Relaxed crystal structures

Al2Zr5N3 (R-3m), relaxed in r2SCAN:
{"group": "R-3m", "cell": {"a": 3.233, "c": 51.344}, "sites": [["Al", "6c", 0, 0, 0.0963], ["Zr", "3a", 0, 0, 0], ["Zr", "6c", 0, 0, 0.1916], ["Zr", "6c", 0, 0, 0.2818], ["N", "3b", 0, 0, 0.5], ["N", "6c", 0, 0, 0.3587]]}
